Relaxed surfaces of CaRhO3 (P21/m)

Miller indices refer to the conventional cell with roughly a = 8.9 Å, b = 3.1 Å, c = 12.5 Å, beta = 104.1°. A slab's termination, or an adsorbate's site, needn't be the most stable one. Unless it was free, the lattice is the bulk crystal's, which may come from another functional.

A (21-3) slab (30 Ca, 90 O and 30 Rh atoms, net moment 29.8 μB), relaxed in r2SCAN:
150
Lattice="10.8359 0 0 2.9628 13.4624 0 0 0 27.4618" pbc="T T F"
O 10.058 8.803 7.54
O 11.863 6.844 7.88
Rh 9.375 10.347 8.286
Rh 10.157 7.016 8.457
Rh 4.357 11.418 8.495
O 8.308 12.055 8.649
Ca 3.746 0.363 8.75
O 8.184 7.127 8.809
Ca 6.176 8.215 8.778
O 8.15 2.738 8.85
O 3.91 8.384 9.106
Ca 12.464 8.911 9.083
O 5.926 10.7 9.053
O 4.223 13.221 9.138
O 9.32 0.298 9.221
O 3.043 2.505 9.201
O 10.902 10.863 9.184
O 2.673 11.165 9.189
Ca 1.5 4.397 9.27
O 10.179 5.265 9.281
O 10.904 2.539 9.386
O 5.547 6.139 9.446
Ca 7.925 4.916 9.621
O 8.14 9.723 9.626
Ca 10.167 13.074 9.692
O 5.439 1.368 9.779
Rh 3.788 6.607 9.975
Rh 9.285 2.058 10.066
O 10.275 7.946 10.145
Rh 4.617 3.04 10.26
Rh 7.34 11.42 10.33
O 1.839 6.757 10.441
Rh 13.463 12.754 10.4
O 3.636 4.759 10.72
Rh 8.334 8.04 10.664
Ca 1.742 1.497 10.85
O 6.421 13.145 10.94
O 6.268 3.814 11.027
Ca 4.333 9.65 11.025
O 6.371 8.274 11.111
O 7.706 1.317 11.349
O 12.812 9.424 11.347
O 9.069 3.547 11.362
Ca 10.553 10.096 11.438
O 8.98 11.924 11.373
O 10.338 1.009 11.526
O 1.23 3.74 11.502
Ca 10.614 5.676 11.541
O 8.331 6.28 11.531
O 11.951 12.248 11.549
O 3.884 11.865 11.655
O 3.842 7.381 11.763
O 3.693 2.524 11.904
Ca 6.018 6.015 11.918
Ca 5.434 0.61 12.029
O 6.403 10.886 12.013
Rh 1.918 7.681 12.238
Rh 7.417 3.052 12.412
O 8.412 9.025 12.397
Rh 2.847 4.263 12.502
Rh 5.501 12.549 12.631
Rh 8.823 0.36 12.756
O 10.842 7.862 12.759
Rh 6.496 9.148 12.941
O 1.939 5.916 13.117
O 1.684 0.839 13.234
Ca 10.849 2.719 13.166
Ca 2.431 10.82 13.204
O 4.478 4.952 13.387
O 4.55 9.396 13.398
O 5.886 2.369 13.644
O 7.244 4.595 13.637
O 10.943 10.566 13.671
Ca 8.66 11.179 13.666
O 7.13 13.057 13.668
O 8.574 2.121 13.818
O 10.293 4.895 13.794
Ca 8.763 6.773 13.796
O 6.48 7.386 13.79
O 10.179 13.357 13.825
O 2.037 8.556 14.064
O 12.945 12.999 14.075
O 1.941 3.65 14.227
Ca 3.611 1.77 14.296
Ca 4.156 7.132 14.258
O 4.648 12.036 14.344
Rh 10.927 8.804 14.521
Rh 5.637 4.129 14.706
O 6.581 10.09 14.703
Rh 11.922 5.403 14.831
Rh 0.778 0.226 14.96
Rh 7.043 1.438 15.05
O 9.011 8.927 15.065
Rh 4.669 10.271 15.224
Ca 9.026 3.879 15.432
O 11.02 7.066 15.449
Ca 11.405 11.937 15.544
O 10.767 1.965 15.557
O 2.745 10.571 15.699
O 2.703 6.087 15.807
O 4.123 3.48 15.936
O 5.472 5.703 15.913
O 9.092 11.672 15.931
Ca 6.809 12.276 15.92
O 2.395 0.75 15.96
Ca 6.869 7.856 16.023
O 5.391 0.942 16.099
O 6.754 3.172 16.113
O 8.443 6.028 16.089
O 4.611 8.528 16.115
O 8.192 0.675 16.435
Ca 2.254 8.302 16.437
O 11.052 9.678 16.351
O 11.002 4.807 16.521
Ca 1.882 2.993 16.612
O 2.951 13.193 16.742
Rh 9.089 9.912 16.797
O 4.748 11.194 17.021
Rh 3.96 5.198 17.062
Rh 10.083 6.532 17.131
Rh 9.843 1.45 17.202
O 7.148 10.005 17.317
Rh 5.176 2.431 17.396
Rh 2.799 11.345 17.487
O 9.021 3.121 17.683
Ca 7.256 4.877 17.77
O 9.283 8.228 17.836
Ca 9.498 13.036 17.841
O 11.876 11.813 18.016
O 3.556 1.95 18.076
Ca 2.124 0.093 18.192
O 5.14 4.191 18.241
O 7.244 12.687 18.181
O 0.581 1.985 18.261
O 2.364 4.731 18.323
O 3.914 6.786 18.273
O 6.52 7.088 18.278
O 11.497 7.251 18.409
Ca 4.959 9.04 18.379
O 2.678 9.568 18.356
O 6.31 1.752 18.612
Ca 10.714 4.126 18.712
Ca 11.247 9.736 18.684
O 9.239 10.825 18.653
O 9.115 5.896 18.813
Rh 2.23 6.534 18.967
Rh 7.266 10.936 19.005
Rh 8.048 7.605 19.176
O 5.56 11.108 19.582
O 7.364 9.149 19.922

A (014) slab (30 Ca, 90 O and 30 Rh atoms, net moment 33.9 μB), relaxed in r2SCAN:
150
Lattice="8.8512 0 0 -3.017 17.3924 0 0 0 25.7536" pbc="T T F"
O 5.173 16.264 7.74
O 0.723 8.129 8.073
Rh 4.545 10.153 8.123
O 5.501 11.76 8.058
Ca -1.272 12.799 8.116
O 7.961 1.719 8.224
Rh -0.482 3.532 8.207
O 7.061 4.777 8.289
O -1.167 15.08 8.307
O 5.061 6.345 8.37
O 2.873 10.981 8.363
O 0.774 17.265 8.445
O 3.687 8.534 8.533
O -0.432 10.688 8.502
Ca 3.42 13.231 8.467
Ca 6.124 0.258 8.562
Ca 2.8 2.106 8.554
O 3.133 4.429 8.619
O 6.104 8.994 8.612
O 0.925 13.343 8.598
Rh 0.766 15.36 8.601
O 2.703 15.401 8.608
Rh 5.068 4.472 8.669
Ca 2.396 6.751 8.744
Ca -1.215 7.163 8.738
O 5.128 2.416 8.809
O 1.213 0.348 9.167
Rh -2.68 15.942 9.175
Rh 0.747 9.539 9.329
O 0.757 3.074 9.564
Rh 5.009 7.7 9.749
O 5.295 14.204 9.661
Rh -0.193 1.36 10.089
O 0.631 6.003 10.094
Ca 6.786 10.57 10.297
O -1.227 12.801 10.403
O 4.808 16.913 10.36
O -0.55 8.587 10.45
O 0.758 14.988 10.516
O 5.236 4.159 10.567
O 1.991 8.53 10.561
Rh 0.752 12.979 10.593
Ca 3.295 10.765 10.705
O 2.739 13.066 10.685
Ca -0.165 17.313 10.703
O 3.2 2.219 10.805
Rh 5.206 2.196 10.814
O 3.825 6.521 10.837
O 6.368 6.65 10.822
O 0.863 10.993 10.766
O 7.194 2.37 10.926
Ca 2.378 4.507 10.905
Ca 3.107 15.376 10.885
O 5.214 0.196 10.993
Ca 7.812 4.676 11.033
O 5.012 9.129 11.112
O -1.885 15.605 11.144
Rh 6.169 13.701 11.351
Rh 0.698 7.355 11.559
O 5.257 11.95 11.724
O 0.609 0.929 11.844
Rh 5.111 5.523 11.972
Rh 5.568 16.591 12.263
O 0.723 3.782 12.376
Ca 6.777 8.307 12.546
O -1.31 10.564 12.528
O 4.787 14.691 12.485
Ca 3.386 8.366 12.644
O 0.71 12.722 12.638
O -0.566 6.278 12.715
O 1.94 6.291 12.708
Rh 0.658 10.697 12.745
O 5.15 1.93 12.795
O 2.637 10.736 12.837
Ca -0.241 14.978 12.78
O 0.18 17.31 12.917
O 3.894 4.361 13.046
O 6.4 4.375 13.038
O 0.684 8.723 12.958
Ca 3.058 13.068 12.974
Rh 2.159 17.349 13.008
Ca 2.448 2.287 13.109
O 2.107 15.323 13.116
O 7.144 0.089 13.225
Ca 7.908 2.346 13.207
O -1.969 13.354 13.269
O 5.111 6.871 13.377
Rh 6.101 11.454 13.491
Rh 0.724 5.13 13.782
O 5.225 9.724 13.909
O -2.439 16.095 14.03
Rh 5.136 3.298 14.195
Rh 5.499 14.344 14.402
O 0.823 1.524 14.642
O 4.702 12.44 14.609
Ca 6.874 5.977 14.72
Ca 3.456 6.146 14.848
O -1.36 8.283 14.828
O 0.62 10.457 14.76
O -0.534 4.003 14.931
O 2.009 4.132 14.917
O 2.634 8.434 14.948
Rh 0.628 8.457 14.939
Ca -0.29 12.67 14.868
O 1.954 17.052 14.988
Ca -0.478 17.281 15.048
Ca 2.982 10.732 15.05
O 0.078 14.979 15.069
O 3.843 2.123 15.192
O 0.598 6.494 15.187
O 2.06 13.057 15.237
Rh 2.065 15.066 15.161
O 6.384 2.066 15.303
O 6.86 11.133 15.394
O 4.044 15.245 15.35
Ca 7.9 0.083 15.456
O 5.203 4.65 15.66
Rh 6.027 9.293 15.665
Rh 0.825 2.953 16.004
O 6.373 13.841 16.092
O 5.077 7.579 16.19
Rh 5.088 1.114 16.425
O 4.621 10.305 16.586
Rh 5.497 12.104 16.579
O 0.706 8.237 16.945
Ca 7.049 3.49 17.015
Ca 3.438 3.902 17.01
O -0.27 1.659 17.141
Rh 0.766 6.181 17.085
O 2.701 6.224 17.134
O 0.114 12.644 17.146
O 2.147 2.119 17.221
Ca 3.034 8.547 17.2
Ca -0.289 10.395 17.192
Rh 2.051 12.686 17.153
O 1.892 14.702 17.156
O 2.043 10.78 17.309
Ca -0.603 14.814 17.286
O 3.249 17.357 17.251
O 0.773 4.308 17.384
O 3.984 12.965 17.446
O -0.056 17.065 17.391
O 7.624 5.875 17.464
Rh 6.316 7.121 17.547
O 6.724 8.934 17.529
Rh 1.289 0.5 17.631
Ca 4.089 15.246 17.638
O 5.111 2.524 17.681
O -2.684 16.285 17.696
O 6.495 11.781 18.014
